Relaxed crystal structures

TlSbF6 (R-3m), relaxed in r2SCAN:
{"group": "R-3m", "cell": {"a": 7.754, "c": 7.717}, "sites": [["Tl", "3a", 0, 0, 0], ["Sb", "3b", 0, 0, 0.5], ["F", "18h", 0.114, 0.886, 0.6451]]}

TlNbF6 (R-3m), relaxed in r2SCAN:
{"group": "R-3m", "cell": {"a": 7.747, "c": 7.785}, "sites": [["Tl", "3a", 0, 0, 0], ["Nb", "3b", 0, 0, 0.5], ["F", "18h", 0.1147, 0.8853, 0.6443]]}

TlBiF6 (R-3m), relaxed in r2SCAN:
{"group": "R-3m", "cell": {"a": 7.839, "c": 7.812}, "sites": [["Tl", "3a", 0, 0, 0], ["Bi", "3b", 0, 0, 0.5], ["F", "18h", 0.1185, 0.8815, 0.6538]]}

RaPbF6 (R-3m), relaxed in r2SCAN:
{"group": "R-3m", "cell": {"a": 7.75, "c": 7.7}, "sites": [["Ra", "3a", 0, 0, 0], ["Pb", "3b", 0, 0, 0.5], ["F", "18h", 0.1198, 0.8802, 0.6703]]}

TlUF6 (R-3m), relaxed in r2SCAN:
{"group": "R-3m", "cell": {"a": 7.947, "c": 8.074}, "sites": [["Tl", "3a", 0, 0, 0], ["U", "3b", 0, 0, 0.5], ["F", "18h", 0.1207, 0.8793, 0.6547]]}

RaCeF6 (R-3m), relaxed in r2SCAN:
{"group": "R-3m", "cell": {"a": 7.803, "c": 7.979}, "sites": [["Ra", "3a", 0, 0, 0], ["Ce", "3b", 0, 0, 0.5], ["F", "18h", 0.1217, 0.8783, 0.676]]}

RaPoF6 (R-3m), relaxed in r2SCAN:
{"group": "R-3m", "cell": {"a": 7.804, "c": 7.914}, "sites": [["Ra", "3a", 0, 0, 0], ["Po", "3b", 0, 0, 0.5], ["F", "18h", 0.1216, 0.8784, 0.6737]]}

TlWF6 (R-3m), relaxed in r2SCAN:
{"group": "R-3m", "cell": {"a": 7.797, "c": 7.626}, "sites": [["Tl", "3a", 0, 0, 0], ["W", "3b", 0, 0, 0.5], ["F", "18h", 0.1169, 0.8831, 0.6382]]}

TlWF6 (R-3m), relaxed in HSE06:
{"group": "R-3m", "cell": {"a": 7.927, "c": 8.137}, "sites": [["Tl", "3a", 0, 0, 0], ["W", "3b", 0, 0, 0.5], ["F", "18h", 0.1143, 0.8857, 0.6297]]}

RaNbF6 (R-3m), relaxed in r2SCAN:
{"group": "R-3m", "cell": {"a": 7.734, "c": 7.412}, "sites": [["Ra", "3a", 0, 0, 0], ["Nb", "3b", 0, 0, 0.5], ["F", "18h", 0.1208, 0.8792, 0.654]]}

TlIF6 (R-3m), relaxed in r2SCAN:
{"group": "R-3m", "cell": {"a": 7.87, "c": 7.913}, "sites": [["Tl", "3a", 0, 0, 0], ["I", "3b", 0, 0, 0.5], ["F", "18h", 0.1175, 0.8825, 0.6509]]}

InPaF6 (R-3m), relaxed in r2SCAN:
{"group": "R-3m", "cell": {"a": 7.904, "c": 8.281}, "sites": [["In", "3a", 0, 0, 0], ["Pa", "3b", 0, 0, 0.5], ["F", "18h", 0.1229, 0.8771, 0.6523]]}

TlMoF6 (C2/m), relaxed in r2SCAN:
{"group": "C2/m", "cell": {"a": 6.728, "b": 7.58, "c": 5.316, "beta": 101.54}, "sites": [["Tl", "2a", 0, 0, 0], ["Mo", "2d", 0, 0.5, 0.5], ["F", "4i", 0.2465, 0, 0.5858], ["F", "8j", 0.0914, 0.3252, 0.7553]]}
